Relaxed structures from a DFT study of V on Nb's site at the coherent twin boundary on (112) in Nb (Im-3m)

They can include metastable forms and reference structures, such as a clean host or a free molecule. Learned potentials proposed many of the starting structures, and made any amorphous part.

A guest at one site (Nb155V, net moment 1.9 μB), relaxed in r2SCAN with the slip held:
156
Lattice="0 -9.3442 0 8.5832 4.6721 0 0 0 35.1298" pbc="T T T"
Nb 0.512 -7.021 0.67
Nb 3.353 -7.032 0.673
Nb 0.512 -2.323 0.67
Nb 3.353 -2.312 0.673
Nb 6.227 -2.34 0.667
Nb 6.227 2.34 0.667
Nb 2.413 -4.672 2.001
Nb 5.261 -4.672 1.996
Nb 8.158 -4.672 2.004
V 2.41 0 2.003
Nb 5.246 0 2.002
Nb 8.145 0 2.01
Nb 1.46 -7.031 3.338
Nb 1.46 -2.313 3.338
Nb 4.299 -2.32 3.344
Nb 7.17 -2.332 3.348
Nb 4.299 2.32 3.344
Nb 7.17 2.332 3.348
Nb 0.495 -4.672 4.704
Nb 3.348 -4.672 4.692
Nb 6.222 -4.672 4.698
Nb 0.505 0 4.687
Nb 3.341 0 4.677
Nb 6.215 0 4.7
Nb 2.381 -7.009 6.04
Nb 2.381 -2.335 6.04
Nb 5.237 -2.331 6.037
Nb 8.106 -2.335 6.037
Nb 5.237 2.331 6.037
Nb 8.106 2.335 6.037
Nb 1.436 -4.672 7.366
Nb 4.296 -4.672 7.362
Nb 7.155 -4.672 7.368
Nb 1.438 0 7.358
Nb 4.297 0 7.366
Nb 7.158 0 7.369
Nb 0.595 -7.008 8.746
Nb 3.456 -7.009 8.747
Nb 0.595 -2.336 8.746
Nb 3.456 -2.335 8.747
Nb 6.316 -2.336 8.745
Nb 6.316 2.336 8.745
Nb 2.025 -4.672 10.112
Nb 4.887 -4.672 10.11
Nb 7.748 -4.672 10.11
Nb 2.026 0 10.11
Nb 4.889 0 10.111
Nb 7.748 0 10.111
Nb 0.009 -7.009 11.493
Nb 2.87 -7.008 11.493
Nb 0.009 -2.336 11.493
Nb 2.87 -2.336 11.493
Nb 5.731 -2.337 11.494
Nb 5.731 2.337 11.494
Nb 0.953 -4.672 12.818
Nb 3.815 -4.672 12.818
Nb 6.675 -4.672 12.818
Nb 0.953 0 12.818
Nb 3.814 0 12.819
Nb 6.675 0 12.819
Nb 1.928 -7.008 14.163
Nb 1.928 -2.336 14.163
Nb 4.789 -2.336 14.164
Nb 7.65 -2.336 14.163
Nb 4.789 2.336 14.164
Nb 7.65 2.336 14.163
Nb 0.025 -4.672 15.518
Nb 2.885 -4.672 15.518
Nb 5.747 -4.672 15.518
Nb 0.024 0 15.518
Nb 2.885 0 15.519
Nb 5.747 0 15.518
Nb 0.981 -7.008 16.873
Nb 3.842 -7.008 16.873
Nb 0.981 -2.336 16.873
Nb 3.842 -2.336 16.873
Nb 6.703 -2.336 16.873
Nb 6.703 2.336 16.873
Nb 1.929 -4.672 18.22
Nb 4.79 -4.672 18.22
Nb 7.651 -4.672 18.22
Nb 1.928 0 18.221
Nb 4.79 0 18.22
Nb 7.651 0 18.22
Nb 0.015 -7.008 19.568
Nb 2.876 -7.008 19.567
Nb 0.015 -2.336 19.568
Nb 2.876 -2.336 19.567
Nb 5.737 -2.336 19.568
Nb 5.737 2.336 19.568
Nb 0.972 -4.672 20.923
Nb 3.833 -4.672 20.922
Nb 6.694 -4.672 20.922
Nb 0.972 0 20.922
Nb 3.833 0 20.922
Nb 6.694 0 20.923
Nb 1.929 -7.008 22.277
Nb 1.929 -2.336 22.277
Nb 4.79 -2.336 22.278
Nb 7.651 -2.336 22.277
Nb 4.79 2.336 22.278
Nb 7.651 2.336 22.277
Nb 0.043 -4.672 23.622
Nb 2.904 -4.672 23.622
Nb 5.765 -4.672 23.622
Nb 0.042 0 23.622
Nb 2.904 0 23.622
Nb 5.765 0 23.623
Nb 0.987 -7.008 24.947
Nb 3.848 -7.008 24.947
Nb 0.987 -2.336 24.947
Nb 3.848 -2.336 24.947
Nb 6.709 -2.336 24.947
Nb 6.709 2.336 24.947
Nb 1.831 -4.672 26.33
Nb 4.691 -4.672 26.33
Nb 7.553 -4.672 26.33
Nb 1.83 0 26.328
Nb 4.691 0 26.33
Nb 7.552 0 26.329
Nb 0.4 -7.008 27.694
Nb 3.262 -7.009 27.695
Nb 0.4 -2.337 27.694
Nb 3.262 -2.336 27.695
Nb 6.122 -2.336 27.695
Nb 6.122 2.336 27.695
Nb 2.419 -4.672 29.076
Nb 5.28 -4.672 29.077
Nb 8.14 -4.672 29.079
Nb 2.419 0 29.077
Nb 5.28 0 29.079
Nb 8.141 0 29.076
Nb 1.475 -7.009 30.401
Nb 1.475 -2.335 30.401
Nb 4.336 -2.335 30.403
Nb 7.198 -2.336 30.402
Nb 4.336 2.335 30.403
Nb 7.198 2.336 30.402
Nb 0.504 -4.672 31.748
Nb 3.363 -4.672 31.746
Nb 6.223 -4.672 31.744
Nb 0.5 0 31.743
Nb 6.226 0 31.742
Nb 3.36 0 31.752
Nb 2.405 -7.009 33.099
Nb 2.405 -2.336 33.099
Nb 5.264 -2.336 33.106
Nb 8.133 -2.342 33.103
Nb 5.264 2.336 33.106
Nb 8.133 2.342 33.103
Nb 4.31 -4.672 34.447
Nb 7.172 -4.672 34.45
Nb 1.457 -4.672 34.458
Nb 1.462 0 34.477
Nb 4.299 0 34.466
Nb 7.162 0 34.453

A guest at one site (Nb155V, net moment 1.5 μB), relaxed in r2SCAN with the slip held:
156
Lattice="0 -9.3442 0 8.5832 4.6721 0 0 0 35.1298" pbc="T T T"
Nb 0.5 -7.008 0.667
Nb 3.361 -7.008 0.669
Nb 0.501 -2.336 0.668
Nb 3.361 -2.336 0.667
Nb 6.221 -2.336 0.664
Nb 6.224 2.336 0.666
Nb 2.413 -4.673 2.016
Nb 5.276 -4.672 2.012
Nb 8.136 -4.671 2.012
Nb 2.413 0.001 2.016
Nb 5.276 0 2.012
Nb 8.136 -0.001 2.012
Nb 1.454 -7.008 3.373
Nb 1.459 -2.336 3.372
Nb 4.32 -2.336 3.365
Nb 7.177 -2.336 3.362
Nb 4.32 2.336 3.366
Nb 7.18 2.336 3.37
Nb 0.498 -4.672 4.723
Nb 3.359 -4.672 4.727
Nb 6.221 -4.668 4.721
Nb 0.498 0 4.723
Nb 3.359 0 4.727
Nb 6.221 -0.004 4.721
Nb 2.377 -7.008 6.079
Nb 2.391 -2.336 6.062
Nb 5.247 -2.336 6.061
Nb 8.107 -2.336 6.087
Nb 5.24 2.336 6.068
Nb 8.115 2.336 6.064
Nb 1.43 -4.699 7.398
Nb 4.3 -4.674 7.391
Nb 7.167 -4.677 7.384
Nb 1.43 0.027 7.398
Nb 4.3 0.002 7.391
Nb 7.167 0.005 7.384
V 0.589 -7.008 8.732
Nb 3.395 -7.008 8.754
Nb 0.597 -2.336 8.76
Nb 3.453 -2.336 8.765
Nb 6.368 -2.336 8.764
Nb 6.317 2.336 8.76
Nb 2.023 -4.699 10.101
Nb 4.893 -4.673 10.113
Nb 7.762 -4.646 10.101
Nb 2.023 0.027 10.101
Nb 4.893 0 10.113
Nb 7.762 -0.026 10.101
Nb 0.017 -7.008 11.443
Nb 2.884 -7.008 11.506
Nb 0.019 -2.336 11.486
Nb 2.873 -2.336 11.492
Nb 5.731 -2.336 11.486
Nb 5.741 2.336 11.496
Nb 0.953 -4.683 12.806
Nb 3.818 -4.672 12.818
Nb 6.683 -4.663 12.813
Nb 0.953 0.01 12.806
Nb 3.818 0 12.818
Nb 6.683 -0.009 12.813
Nb 1.927 -7.008 14.156
Nb 1.93 -2.336 14.153
Nb 4.789 -2.336 14.162
Nb 7.649 -2.336 14.162
Nb 4.799 2.336 14.163
Nb 7.659 2.336 14.154
Nb 0.025 -4.675 15.509
Nb 2.887 -4.673 15.51
Nb 5.75 -4.669 15.517
Nb 0.025 0.003 15.509
Nb 2.887 0.001 15.51
Nb 5.75 -0.003 15.517
Nb 0.983 -7.008 16.865
Nb 3.847 -7.008 16.868
Nb 0.98 -2.336 16.863
Nb 3.839 -2.336 16.868
Nb 6.701 -2.336 16.872
Nb 6.705 2.336 16.865
Nb 1.929 -4.672 18.211
Nb 4.789 -4.672 18.216
Nb 7.651 -4.672 18.214
Nb 1.929 0 18.211
Nb 4.789 0 18.216
Nb 7.651 0 18.214
Nb 0.015 -7.008 19.562
Nb 2.875 -7.008 19.559
Nb 0.013 -2.336 19.56
Nb 2.873 -2.336 19.56
Nb 5.736 -2.336 19.562
Nb 5.736 2.336 19.563
Nb 0.969 -4.672 20.915
Nb 3.83 -4.672 20.917
Nb 6.691 -4.672 20.917
Nb 0.969 0 20.915
Nb 3.83 0 20.917
Nb 6.691 0 20.917
Nb 1.926 -7.008 22.27
Nb 1.925 -2.336 22.27
Nb 4.787 -2.336 22.271
Nb 7.649 -2.336 22.271
Nb 4.786 2.336 22.272
Nb 7.647 2.336 22.271
Nb 0.039 -4.672 23.616
Nb 2.899 -4.672 23.615
Nb 5.761 -4.672 23.616
Nb 0.039 0 23.616
Nb 2.899 0 23.615
Nb 5.761 0 23.616
Nb 0.983 -7.008 24.941
Nb 3.843 -7.008 24.94
Nb 0.983 -2.336 24.94
Nb 3.843 -2.336 24.94
Nb 6.704 -2.336 24.941
Nb 6.705 2.336 24.941
Nb 1.825 -4.672 26.323
Nb 4.686 -4.672 26.323
Nb 7.547 -4.672 26.323
Nb 1.825 0 26.323
Nb 4.686 0 26.323
Nb 7.547 0 26.323
Nb 0.395 -7.008 27.687
Nb 3.257 -7.008 27.687
Nb 0.395 -2.336 27.687
Nb 3.257 -2.336 27.688
Nb 6.117 -2.336 27.688
Nb 6.118 2.336 27.688
Nb 2.415 -4.672 29.07
Nb 5.276 -4.672 29.07
Nb 8.137 -4.672 29.069
Nb 2.415 0 29.07
Nb 5.276 0 29.07
Nb 8.137 0 29.069
Nb 1.472 -7.008 30.394
Nb 1.472 -2.336 30.395
Nb 4.333 -2.336 30.395
Nb 7.194 -2.336 30.394
Nb 4.333 2.336 30.394
Nb 7.194 2.336 30.394
Nb 0.499 -4.672 31.74
Nb 3.359 -4.672 31.74
Nb 6.22 -4.672 31.739
Nb 0.499 0 31.74
Nb 3.359 0 31.74
Nb 6.22 0 31.739
Nb 2.404 -7.008 33.096
Nb 2.403 -2.336 33.095
Nb 5.264 -2.336 33.094
Nb 8.126 -2.336 33.094
Nb 5.264 2.336 33.094
Nb 8.126 2.336 33.094
Nb 4.308 -4.673 34.449
Nb 7.171 -4.673 34.448
Nb 4.308 0.001 34.449
Nb 7.171 0.001 34.448
Nb 1.447 -4.673 34.45
Nb 1.447 0.001 34.45

A guest at one site (Nb155V, net moment 1.5 μB), relaxed in r2SCAN with the slip held:
156
Lattice="0 -9.3442 0 8.5832 4.6721 0 0 0 35.1298" pbc="T T T"
Nb 0.498 -7.009 0.666
Nb 3.359 -7.009 0.667
Nb 0.498 -2.335 0.666
Nb 3.359 -2.335 0.667
Nb 6.221 -2.334 0.668
Nb 6.221 2.334 0.668
Nb 2.418 -4.672 2.012
Nb 5.276 -4.672 2.009
Nb 8.134 -4.672 2.01
Nb 2.412 0 2.023
Nb 5.279 0 2.014
Nb 8.139 0 2.019
Nb 1.458 -7.009 3.365
Nb 1.458 -2.335 3.365
Nb 4.319 -2.335 3.373
Nb 7.187 -2.341 3.375
Nb 4.319 2.335 3.373
Nb 7.187 2.341 3.375
Nb 0.513 -4.672 4.724
Nb 3.369 -4.672 4.714
Nb 6.229 -4.672 4.717
Nb 0.514 0 4.734
Nb 3.351 0 4.739
Nb 6.22 0 4.724
Nb 2.383 -7.027 6.064
Nb 8.127 -2.35 6.068
Nb 2.383 -2.317 6.064
Nb 5.255 -2.341 6.063
Nb 5.255 2.341 6.063
Nb 8.127 2.35 6.068
Nb 1.446 -4.672 7.376
Nb 4.295 -4.672 7.374
Nb 7.191 -4.672 7.384
V 1.445 0 7.36
Nb 4.276 0 7.377
Nb 7.171 0 7.379
Nb 0.601 -7.031 8.739
Nb 0.601 -2.313 8.739
Nb 3.442 -7.018 8.75
Nb 3.442 -2.326 8.75
Nb 6.31 -2.335 8.752
Nb 6.31 2.335 8.752
Nb 2.025 -4.672 10.102
Nb 4.889 -4.672 10.116
Nb 7.733 -4.672 10.122
Nb 2.006 0 10.081
Nb 4.887 0 10.108
Nb 7.752 0 10.108
Nb 0.007 -7.008 11.482
Nb 2.864 -7.022 11.487
Nb 0.007 -2.336 11.482
Nb 2.864 -2.323 11.487
Nb 5.727 -2.335 11.495
Nb 5.727 2.335 11.495
Nb 0.955 -4.672 12.809
Nb 3.813 -4.672 12.817
Nb 6.668 -4.672 12.826
Nb 0.949 0 12.808
Nb 3.814 0 12.814
Nb 6.677 0 12.818
Nb 1.928 -7.011 14.155
Nb 1.928 -2.334 14.155
Nb 4.787 -2.334 14.16
Nb 7.651 -2.336 14.161
Nb 4.787 2.334 14.16
Nb 7.651 2.336 14.161
Nb 0.026 -4.672 15.511
Nb 2.887 -4.672 15.509
Nb 5.748 -4.672 15.515
Nb 0.026 0 15.514
Nb 2.887 0 15.511
Nb 5.748 0 15.516
Nb 0.984 -7.008 16.866
Nb 3.844 -7.009 16.868
Nb 0.984 -2.336 16.866
Nb 3.844 -2.335 16.868
Nb 6.706 -2.336 16.87
Nb 6.706 2.336 16.87
Nb 1.931 -4.672 18.212
Nb 4.792 -4.672 18.215
Nb 7.654 -4.672 18.217
Nb 1.931 0 18.214
Nb 4.792 0 18.215
Nb 7.654 0 18.215
Nb 0.018 -7.008 19.563
Nb 2.879 -7.008 19.561
Nb 0.018 -2.336 19.563
Nb 2.879 -2.336 19.561
Nb 5.74 -2.336 19.562
Nb 5.74 2.336 19.562
Nb 0.974 -4.672 20.916
Nb 3.835 -4.672 20.917
Nb 6.696 -4.672 20.917
Nb 0.975 0 20.917
Nb 3.835 0 20.916
Nb 6.696 0 20.918
Nb 1.931 -7.008 22.271
Nb 1.931 -2.336 22.271
Nb 4.791 -2.336 22.272
Nb 7.653 -2.336 22.272
Nb 4.791 2.336 22.272
Nb 7.653 2.336 22.272
Nb 0.043 -4.672 23.617
Nb 2.904 -4.672 23.616
Nb 5.765 -4.672 23.617
Nb 0.044 0 23.617
Nb 2.904 0 23.616
Nb 5.765 0 23.617
Nb 0.986 -7.008 24.942
Nb 3.848 -7.008 24.942
Nb 0.986 -2.336 24.942
Nb 3.848 -2.336 24.942
Nb 6.708 -2.336 24.942
Nb 6.708 2.336 24.942
Nb 1.828 -4.672 26.323
Nb 4.689 -4.672 26.323
Nb 7.549 -4.672 26.324
Nb 1.827 0 26.324
Nb 4.689 0 26.324
Nb 7.55 0 26.324
Nb 0.394 -7.008 27.688
Nb 3.255 -7.008 27.688
Nb 0.394 -2.336 27.688
Nb 3.255 -2.336 27.688
Nb 6.116 -2.336 27.688
Nb 6.116 2.336 27.688
Nb 2.412 -4.672 29.071
Nb 5.273 -4.672 29.072
Nb 8.134 -4.672 29.071
Nb 2.413 0 29.07
Nb 5.273 0 29.071
Nb 8.135 0 29.071
Nb 1.469 -7.008 30.396
Nb 1.469 -2.336 30.396
Nb 4.33 -2.336 30.396
Nb 7.19 -2.336 30.395
Nb 4.33 2.336 30.396
Nb 7.19 2.336 30.395
Nb 0.494 -4.672 31.741
Nb 3.355 -4.672 31.741
Nb 6.217 -4.672 31.741
Nb 0.494 0 31.74
Nb 3.356 0 31.74
Nb 6.216 0 31.74
Nb 2.399 -7.009 33.095
Nb 2.399 -2.335 33.095
Nb 5.26 -2.336 33.096
Nb 8.122 -2.336 33.095
Nb 5.26 2.336 33.096
Nb 8.122 2.336 33.095
Nb 1.445 -4.672 34.45
Nb 4.306 -4.672 34.45
Nb 7.165 -4.672 34.451
Nb 1.444 0 34.45
Nb 4.305 0 34.453
Nb 7.166 0 34.45

A guest at one site (Nb155V, net moment 1.7 μB), relaxed in r2SCAN with the slip held:
156
Lattice="0 -9.3442 0 8.5832 4.6721 0 0 0 35.1298" pbc="T T T"
Nb 0.5 -7.008 0.665
Nb 3.36 -7.008 0.675
Nb 0.504 -2.336 0.672
Nb 3.364 -2.336 0.668
Nb 6.224 -2.336 0.664
Nb 6.226 2.336 0.666
Nb 2.415 -4.673 2.014
Nb 5.274 -4.673 2.018
Nb 8.145 -4.667 2.019
Nb 2.415 0.001 2.014
Nb 5.274 0.001 2.018
Nb 8.145 -0.005 2.019
Nb 1.47 -7.008 3.394
Nb 1.464 -2.336 3.373
Nb 4.32 -2.336 3.357
Nb 7.183 -2.336 3.364
Nb 4.304 2.336 3.378
Nb 7.172 2.336 3.372
Nb 0.514 -4.686 4.725
Nb 3.352 -4.695 4.722
Nb 6.226 -4.669 4.718
Nb 0.514 0.014 4.725
Nb 3.352 0.023 4.722
Nb 6.226 -0.003 4.718
Nb 5.233 -2.336 6.042
V 2.386 -7.008 6.058
Nb 2.385 -2.336 6.053
Nb 8.136 -2.336 6.054
Nb 5.214 2.336 6.053
Nb 8.118 2.336 6.059
Nb 1.444 -4.694 7.36
Nb 4.279 -4.69 7.364
Nb 7.153 -4.676 7.369
Nb 1.444 0.022 7.36
Nb 4.279 0.018 7.364
Nb 7.153 0.004 7.369
Nb 0.601 -7.008 8.73
Nb 3.449 -7.008 8.728
Nb 3.451 -2.336 8.742
Nb 6.316 -2.336 8.739
Nb 0.587 -2.336 8.757
Nb 6.306 2.336 8.75
Nb 2.024 -4.673 10.106
Nb 4.885 -4.671 10.105
Nb 7.75 -4.667 10.106
Nb 2.024 0.001 10.106
Nb 4.885 -0.001 10.105
Nb 7.75 -0.005 10.106
Nb 0.01 -7.008 11.496
Nb 2.868 -7.008 11.49
Nb 0.007 -2.336 11.491
Nb 2.87 -2.336 11.487
Nb 5.735 -2.336 11.488
Nb 5.73 2.336 11.494
Nb 0.953 -4.673 12.815
Nb 3.815 -4.673 12.814
Nb 6.676 -4.67 12.816
Nb 0.953 0.001 12.815
Nb 3.815 0.001 12.814
Nb 6.676 -0.002 12.816
Nb 1.93 -7.008 14.16
Nb 1.929 -2.336 14.158
Nb 4.789 -2.336 14.157
Nb 7.65 -2.336 14.162
Nb 4.791 2.336 14.159
Nb 7.651 2.336 14.158
Nb 0.026 -4.672 15.515
Nb 2.887 -4.672 15.513
Nb 5.748 -4.672 15.514
Nb 0.026 0 15.515
Nb 2.887 0 15.513
Nb 5.748 0 15.514
Nb 0.983 -7.008 16.87
Nb 3.844 -7.008 16.868
Nb 0.982 -2.336 16.869
Nb 3.843 -2.336 16.868
Nb 6.704 -2.336 16.87
Nb 6.704 2.336 16.869
Nb 1.93 -4.672 18.216
Nb 4.791 -4.672 18.216
Nb 7.652 -4.672 18.217
Nb 1.93 0 18.216
Nb 4.791 0 18.216
Nb 7.652 0 18.217
Nb 0.016 -7.008 19.564
Nb 2.877 -7.008 19.563
Nb 0.016 -2.336 19.563
Nb 2.877 -2.336 19.563
Nb 5.738 -2.336 19.564
Nb 5.738 2.336 19.563
Nb 0.973 -4.672 20.919
Nb 3.833 -4.672 20.918
Nb 6.694 -4.672 20.918
Nb 0.973 0 20.919
Nb 3.833 0 20.918
Nb 6.694 0 20.918
Nb 1.929 -7.008 22.273
Nb 1.929 -2.336 22.274
Nb 4.79 -2.336 22.273
Nb 7.651 -2.336 22.273
Nb 4.79 2.336 22.273
Nb 7.651 2.336 22.274
Nb 0.042 -4.672 23.618
Nb 2.903 -4.672 23.618
Nb 5.764 -4.672 23.618
Nb 0.042 0 23.618
Nb 2.903 0 23.618
Nb 5.764 0 23.618
Nb 0.985 -7.008 24.943
Nb 3.846 -7.008 24.943
Nb 0.985 -2.336 24.944
Nb 3.847 -2.336 24.943
Nb 6.707 -2.336 24.944
Nb 6.707 2.336 24.944
Nb 1.828 -4.672 26.325
Nb 4.689 -4.672 26.325
Nb 7.55 -4.672 26.325
Nb 1.828 0 26.325
Nb 4.689 0 26.325
Nb 7.55 0 26.325
Nb 0.396 -7.008 27.69
Nb 3.257 -7.008 27.689
Nb 0.397 -2.336 27.69
Nb 3.258 -2.336 27.69
Nb 6.119 -2.336 27.691
Nb 6.119 2.336 27.69
Nb 2.416 -4.672 29.072
Nb 5.276 -4.672 29.073
Nb 8.137 -4.673 29.072
Nb 2.416 0 29.072
Nb 5.276 0 29.073
Nb 8.137 0.001 29.072
Nb 1.472 -7.008 30.396
Nb 1.472 -2.336 30.398
Nb 4.333 -2.336 30.398
Nb 7.194 -2.336 30.397
Nb 4.332 2.336 30.397
Nb 7.193 2.336 30.398
Nb 0.499 -4.672 31.742
Nb 3.359 -4.673 31.743
Nb 6.22 -4.673 31.743
Nb 0.499 0 31.742
Nb 3.359 0.001 31.743
Nb 6.22 0.001 31.743
Nb 2.402 -7.008 33.098
Nb 2.404 -2.336 33.097
Nb 5.265 -2.336 33.097
Nb 8.124 -2.336 33.097
Nb 5.264 2.336 33.099
Nb 8.126 2.336 33.097
Nb 1.447 -4.673 34.452
Nb 4.308 -4.673 34.452
Nb 7.17 -4.673 34.452
Nb 1.447 0.001 34.452
Nb 4.308 0.001 34.452
Nb 7.17 0.001 34.452

A guest at one site (Nb155V, net moment 1.7 μB), relaxed in r2SCAN with the slip held:
156
Lattice="0 -9.3442 0 8.5832 4.6721 0 0 0 35.1298" pbc="T T T"
V 0.498 -7.008 0.657
Nb 3.333 -7.008 0.658
Nb 0.498 -2.336 0.657
Nb 3.348 -2.336 0.65
Nb 6.246 -2.336 0.656
Nb 6.231 2.336 0.664
Nb 2.395 -4.686 1.988
Nb 5.266 -4.677 1.994
Nb 8.14 -4.648 1.986
Nb 2.395 0.014 1.988
Nb 5.266 0.005 1.994
Nb 8.14 -0.025 1.986
Nb 1.439 -7.008 3.322
Nb 1.446 -2.336 3.34
Nb 4.32 -2.336 3.344
Nb 7.186 -2.336 3.331
Nb 4.312 2.336 3.348
Nb 7.175 2.336 3.351
Nb 0.495 -4.673 4.698
Nb 3.351 -4.677 4.694
Nb 6.22 -4.673 4.692
Nb 0.495 0.001 4.698
Nb 3.351 0.005 4.694
Nb 6.22 0 4.692
Nb 2.381 -7.008 6.043
Nb 2.38 -2.336 6.04
Nb 5.239 -2.336 6.043
Nb 8.104 -2.336 6.036
Nb 5.242 2.336 6.042
Nb 8.103 2.336 6.042
Nb 1.439 -4.672 7.366
Nb 4.299 -4.672 7.365
Nb 7.161 -4.672 7.365
Nb 1.439 0 7.366
Nb 4.299 0 7.365
Nb 7.161 0 7.365
Nb 0.595 -7.008 8.747
Nb 3.457 -7.008 8.746
Nb 0.594 -2.336 8.749
Nb 3.456 -2.336 8.747
Nb 6.317 -2.336 8.745
Nb 6.316 2.336 8.748
Nb 2.026 -4.672 10.113
Nb 4.888 -4.672 10.112
Nb 7.748 -4.671 10.113
Nb 2.026 0 10.113
Nb 4.888 0 10.112
Nb 7.748 -0.001 10.113
Nb 0.009 -7.008 11.495
Nb 2.87 -7.008 11.495
Nb 0.008 -2.336 11.495
Nb 2.87 -2.336 11.494
Nb 5.731 -2.336 11.494
Nb 5.73 2.336 11.495
Nb 0.953 -4.672 12.82
Nb 3.814 -4.672 12.82
Nb 6.675 -4.672 12.82
Nb 0.953 0 12.82
Nb 3.814 0 12.82
Nb 6.675 0 12.82
Nb 1.928 -7.008 14.165
Nb 1.928 -2.336 14.165
Nb 4.789 -2.336 14.165
Nb 7.65 -2.336 14.165
Nb 4.789 2.336 14.165
Nb 7.65 2.336 14.165
Nb 0.024 -4.672 15.52
Nb 2.885 -4.672 15.52
Nb 5.746 -4.672 15.52
Nb 0.024 0 15.52
Nb 2.885 0 15.52
Nb 5.746 0 15.52
Nb 0.981 -7.008 16.875
Nb 3.842 -7.008 16.875
Nb 0.981 -2.336 16.874
Nb 3.842 -2.336 16.875
Nb 6.703 -2.336 16.875
Nb 6.703 2.336 16.875
Nb 1.928 -4.672 18.222
Nb 4.79 -4.672 18.222
Nb 7.651 -4.672 18.222
Nb 1.928 0 18.222
Nb 4.79 0 18.222
Nb 7.651 0 18.222
Nb 0.015 -7.008 19.569
Nb 2.876 -7.008 19.569
Nb 0.015 -2.336 19.569
Nb 2.876 -2.336 19.569
Nb 5.737 -2.336 19.569
Nb 5.737 2.336 19.569
Nb 0.972 -4.672 20.924
Nb 3.833 -4.672 20.924
Nb 6.694 -4.672 20.924
Nb 0.972 0 20.924
Nb 3.833 0 20.924
Nb 6.694 0 20.924
Nb 1.93 -7.008 22.279
Nb 1.929 -2.336 22.279
Nb 4.79 -2.336 22.278
Nb 7.651 -2.336 22.279
Nb 4.79 2.336 22.279
Nb 7.651 2.336 22.279
Nb 0.043 -4.672 23.624
Nb 2.904 -4.672 23.624
Nb 5.765 -4.672 23.623
Nb 0.043 0 23.624
Nb 2.904 0 23.624
Nb 5.765 0 23.623
Nb 0.987 -7.008 24.949
Nb 3.848 -7.008 24.949
Nb 0.988 -2.336 24.949
Nb 3.849 -2.336 24.948
Nb 6.709 -2.336 24.948
Nb 6.709 2.336 24.949
Nb 1.831 -4.673 26.331
Nb 4.691 -4.672 26.331
Nb 7.553 -4.672 26.33
Nb 1.831 0.001 26.331
Nb 4.691 0 26.331
Nb 7.553 0 26.33
Nb 0.401 -7.008 27.697
Nb 3.263 -7.008 27.699
Nb 0.402 -2.336 27.695
Nb 3.263 -2.336 27.696
Nb 6.122 -2.336 27.698
Nb 6.123 2.336 27.696
Nb 2.419 -4.672 29.079
Nb 5.28 -4.672 29.079
Nb 8.14 -4.672 29.077
Nb 2.419 0 29.079
Nb 5.28 0 29.079
Nb 8.14 0 29.077
Nb 1.475 -7.008 30.408
Nb 1.476 -2.336 30.402
Nb 4.337 -2.336 30.401
Nb 7.198 -2.336 30.401
Nb 4.34 2.336 30.401
Nb 7.199 2.336 30.404
Nb 0.501 -4.673 31.746
Nb 0.501 0.001 31.746
Nb 3.359 -4.672 31.752
Nb 6.229 -4.667 31.75
Nb 3.359 0 31.752
Nb 6.229 -0.005 31.75
Nb 2.393 -7.008 33.113
Nb 2.404 -2.336 33.093
Nb 5.268 -2.336 33.096
Nb 8.14 -2.336 33.121
Nb 5.259 2.336 33.1
Nb 8.133 2.336 33.104
Nb 4.313 -4.667 34.45
Nb 4.313 -0.005 34.45
Nb 1.439 -4.697 34.457
Nb 7.184 -4.658 34.456
Nb 1.439 0.025 34.457
Nb 7.184 -0.014 34.456
